Relaxed structures from a DFT study of the ligand transfer F* + SiCl4 → Cl* + SiFCl3, which hands Cl to a top La atom (originally bonded to 9 F) on LaF3(0001)

They can include metastable forms and reference structures, such as a clean host or a free molecule. Learned potentials proposed many of the starting structures, and made any amorphous part.

A slab (Cl4F81La27Si), relaxed in r2SCAN+rVV10 with the first 24 atoms held:
113
Lattice="12.3864 0 0 6.1932 10.727 0 0 0 27.5" pbc="T T F"
F 9.851 0.834 6.003
F 6.738 0.966 6.004
F 1.99 1.778 6.003
F 3.66 4.408 6.004
F 12.938 4.535 6
F 8.18 5.353 6.004
F 9.845 7.982 6
F 6.738 8.114 6.003
F 14.376 8.937 6
F 10.323 3.577 6.57
F 16.513 7.152 6.57
F 10.322 10.725 6.57
F 0 0 7.025
F 6.193 3.575 7.03
F 12.386 7.151 7.018
La 8.314 2.275 7.205
La 4.007 2.389 7.205
La 12.455 2.486 7.204
La 14.505 5.848 7.205
La 10.198 5.968 7.205
La 6.259 6.062 7.205
La 8.312 9.424 7.204
La 16.392 9.543 7.204
La 12.455 9.638 7.205
F 8.257 0.002 8.009
F 2.066 3.574 8.009
F 8.256 7.15 8.01
F 2.273 0.899 8.413
F 5.833 1.156 8.416
F 10.472 1.521 8.414
F 8.47 4.474 8.417
F 12.031 4.737 8.41
F 4.277 5.097 8.414
F 14.655 8.052 8.411
F 5.834 8.308 8.412
F 10.473 8.666 8.409
F 8.114 2.136 9.609
F 12.673 2.39 9.606
F 3.988 2.632 9.609
F 14.311 5.712 9.608
F 6.478 5.956 9.608
F 10.179 6.204 9.609
F 8.118 9.284 9.603
F 12.671 9.537 9.608
F 16.367 9.782 9.604
F 4.128 0 10.381
F 10.322 3.575 10.382
F 4.129 7.153 10.38
La 6.189 1.145 10.843
La 2.105 1.216 10.837
La 10.282 1.217 10.839
La 12.382 4.723 10.838
La 4.092 4.796 10.838
La 8.301 4.789 10.844
La 6.191 8.298 10.834
La 10.285 8.368 10.836
La 14.492 8.366 10.838
F 12.386 0.001 10.856
F 6.194 3.575 10.882
F 12.388 7.152 10.865
F 8.256 0.002 11.287
F 2.068 3.577 11.284
F 8.255 7.151 11.283
F 4.246 2.114 12.07
F 12.099 2.407 12.065
F 8.431 2.617 12.071
F 10.445 5.693 12.072
F 5.909 5.992 12.066
F 14.623 6.199 12.069
F 16.633 9.28 12.059
F 12.099 9.564 12.068
F 8.416 9.773 12.059
F 10.113 8.042 13.242
F 10.143 0.905 13.269
F 6.536 1.188 13.28
F 1.901 1.487 13.267
F 3.959 4.472 13.268
F 12.757 4.738 13.253
F 8.089 5.058 13.274
F 6.52 8.348 13.257
F 14.296 8.668 13.263
F 10.328 3.592 13.679
F 16.512 7.148 13.664
F 10.324 10.716 13.676
La 4.084 2.26 14.474
La 8.39 2.411 14.475
La 12.317 2.492 14.468
La 10.27 5.87 14.488
La 14.574 5.963 14.471
La 6.111 6.054 14.469
La 16.47 9.422 14.462
La 8.364 9.55 14.455
La 12.328 9.636 14.478
F 12.395 7.153 14.639
F 12.383 0.006 14.692
F 6.195 3.57 14.71
F 8.266 0.009 15.097
F 2.078 3.566 15.089
F 8.231 7.156 15.065
F 10.373 8.878 15.635
F 2.547 0.826 15.683
F 5.623 0.934 15.698
F 10.394 1.807 15.684
F 8.749 4.423 15.695
F 11.875 4.545 15.663
F 4.192 5.363 15.684
F 14.947 7.985 15.67
F 5.645 8.104 15.674
Cl 12.723 8.768 17.693
Cl 10.203 6.571 17.796
Cl 9.617 9.808 18.442
Si 10.945 8.302 18.573
Cl 11.34 7.947 20.526

A slab (Cl4F81La27Si), relaxed in r2SCAN+rVV10 with the first 24 atoms held:
113
Lattice="12.3864 0 0 6.1932 10.727 0 0 0 27.5" pbc="T T F"
F 9.851 0.834 6.003
F 6.738 0.966 6.004
F 1.99 1.778 6.003
F 3.66 4.408 6.004
F 12.938 4.535 6
F 8.18 5.353 6.004
F 9.845 7.982 6
F 6.738 8.114 6.003
F 14.376 8.937 6
F 10.323 3.577 6.57
F 16.513 7.152 6.57
F 10.322 10.725 6.57
F 0 0 7.025
F 6.193 3.575 7.03
F 12.386 7.151 7.018
La 8.314 2.275 7.205
La 4.007 2.389 7.205
La 12.455 2.486 7.204
La 14.505 5.848 7.205
La 10.198 5.968 7.205
La 6.259 6.062 7.205
La 8.312 9.424 7.204
La 16.392 9.543 7.204
La 12.455 9.638 7.205
F 8.255 0.001 8.025
F 2.07 3.578 8.023
F 8.256 7.148 8.024
F 2.281 0.91 8.429
F 5.836 1.136 8.407
F 10.458 1.523 8.411
F 8.489 4.483 8.413
F 12.036 4.721 8.404
F 4.26 5.104 8.403
F 14.661 8.065 8.402
F 5.841 8.296 8.404
F 10.46 8.671 8.399
F 8.078 2.173 9.603
F 12.669 2.358 9.604
F 4.047 2.649 9.612
F 14.273 5.755 9.608
F 6.463 5.9 9.598
F 10.238 6.217 9.605
F 8.098 9.299 9.607
F 12.646 9.486 9.626
F 16.404 9.788 9.605
F 4.11 0.01 10.335
F 4.134 7.155 10.324
F 10.331 3.567 10.359
La 6.166 1.153 10.833
La 10.294 1.218 10.84
La 12.376 4.725 10.837
La 4.109 4.809 10.822
La 8.307 4.769 10.84
La 6.186 8.295 10.822
La 14.505 8.349 10.832
La 10.285 8.384 10.826
La 2.098 1.213 10.881
F 6.197 10.716 10.946
F 6.193 3.575 11.009
F 12.389 7.163 11.021
F 8.259 7.144 11.247
F 2.081 3.586 11.278
F 14.437 10.722 11.267
F 5.906 6.061 12.041
F 4.18 2.056 12.078
F 12.15 2.431 12.053
F 8.485 2.582 12.055
F 10.387 5.658 12.057
F 14.702 6.163 12.064
F 16.605 9.237 12.061
F 12.013 9.677 12.098
F 8.483 9.766 12.076
F 10.222 0.885 13.239
F 12.705 4.828 13.237
F 10.142 8.035 13.236
F 6.547 8.356 13.24
F 14.235 8.607 13.231
F 6.459 1.313 13.26
F 4.127 4.469 13.25
F 8.038 4.983 13.263
F 1.897 1.411 13.378
F 10.345 3.569 13.66
F 16.503 7.166 13.678
F 4.054 0.026 13.876
La 4.186 2.341 14.486
La 8.387 2.421 14.463
La 12.31 2.47 14.488
La 10.307 5.843 14.465
La 6.087 6.041 14.452
La 14.554 5.997 14.47
La 16.477 9.436 14.474
La 8.339 9.456 14.49
La 12.306 9.618 14.48
F 12.399 7.154 14.709
F 6.215 10.702 14.73
F 6.225 3.596 14.841
F 2.106 3.588 14.939
F 8.257 0.002 14.973
F 8.245 7.101 15.021
F 10.331 1.748 15.64
F 11.891 4.552 15.648
F 5.676 8.091 15.641
F 10.401 8.816 15.64
F 5.73 0.91 15.67
F 8.819 4.413 15.676
F 4.159 5.369 15.66
F 14.917 8.033 15.659
F 2.404 0.971 15.951
Cl 12.798 2.067 17.52
Cl 3.862 2.427 17.597
Cl 8.18 9.702 17.608
Si 2.23 1.08 17.73
Cl 2.301 1.047 19.82

A slab (Cl4F81La27Si), relaxed in r2SCAN+rVV10 with the first 24 atoms held:
113
Lattice="12.3864 0 0 6.1932 10.727 0 0 0 27.5" pbc="T T F"
F 9.851 0.834 6.003
F 6.738 0.966 6.004
F 1.99 1.778 6.003
F 3.66 4.408 6.004
F 12.938 4.535 6
F 8.18 5.353 6.004
F 9.845 7.982 6
F 6.738 8.114 6.003
F 14.376 8.937 6
F 10.323 3.577 6.57
F 16.513 7.152 6.57
F 10.322 10.725 6.57
F 0 0 7.025
F 6.193 3.575 7.03
F 12.386 7.151 7.018
La 8.314 2.275 7.205
La 4.007 2.389 7.205
La 12.455 2.486 7.204
La 14.505 5.848 7.205
La 10.198 5.968 7.205
La 6.259 6.062 7.205
La 8.312 9.424 7.204
La 16.392 9.543 7.204
La 12.455 9.638 7.205
F 8.259 0.001 8.014
F 2.065 3.574 8.014
F 8.256 7.152 8.014
F 2.278 0.901 8.412
F 5.835 1.151 8.411
F 10.466 1.523 8.412
F 8.471 4.478 8.414
F 12.031 4.729 8.411
F 4.273 5.098 8.412
F 14.662 8.054 8.411
F 5.835 8.302 8.412
F 10.466 8.67 8.412
F 8.105 2.145 9.607
F 12.668 2.364 9.606
F 4 2.635 9.605
F 14.298 5.721 9.605
F 6.475 5.946 9.608
F 10.19 6.212 9.607
F 8.1 9.3 9.608
F 12.672 9.522 9.604
F 16.39 9.789 9.607
F 10.323 3.578 10.366
F 4.127 7.15 10.368
F 10.323 10.725 10.368
La 6.189 1.144 10.838
La 2.108 1.206 10.837
La 10.286 1.224 10.84
La 12.381 4.723 10.84
La 4.092 4.795 10.836
La 8.3 4.784 10.841
La 6.184 8.296 10.839
La 10.286 8.37 10.841
La 14.492 8.359 10.839
F 0 -0.001 10.933
F 6.193 3.575 10.916
F 12.386 7.15 10.91
F 2.063 3.573 11.281
F 8.256 7.153 11.286
F 14.455 10.725 11.287
F 4.221 2.109 12.061
F 12.1 2.451 12.062
F 8.452 2.606 12.065
F 10.419 5.687 12.063
F 5.906 6.012 12.066
F 14.636 6.175 12.059
F 16.604 9.252 12.064
F 12.104 9.583 12.057
F 8.456 9.754 12.066
F 6.525 1.212 13.248
F 10.21 0.899 13.263
F 1.875 1.456 13.267
F 3.968 4.471 13.256
F 12.7 4.804 13.272
F 8.078 5.052 13.263
F 10.199 8.052 13.274
F 6.515 8.377 13.267
F 14.258 8.58 13.27
F 4.133 0.008 13.672
F 10.31 3.573 13.676
F 4.136 7.145 13.668
La 4.078 2.282 14.459
La 8.364 2.396 14.481
La 12.293 2.473 14.468
La 10.281 5.838 14.47
La 14.572 5.987 14.466
La 6.121 6.053 14.472
La 16.488 9.415 14.466
La 8.381 9.568 14.471
La 12.305 9.616 14.468
F 6.186 3.58 14.705
F 0.006 -0.001 14.756
F 12.384 7.149 14.772
F 14.439 3.578 15.045
F 8.263 7.16 15.046
F 14.465 10.716 14.999
F 5.678 0.959 15.645
F 2.566 0.858 15.686
F 10.371 1.785 15.683
F 8.733 4.431 15.68
F 11.824 4.5 15.687
F 4.184 5.349 15.67
F 14.967 7.988 15.685
F 5.653 8.083 15.684
F 10.362 8.97 15.689
Cl 13.1 9.638 17.74
Cl 7.627 2.189 17.771
Cl 4.516 1.155 18.462
Si 6.477 0.715 18.583
Cl 6.994 0.58 20.535
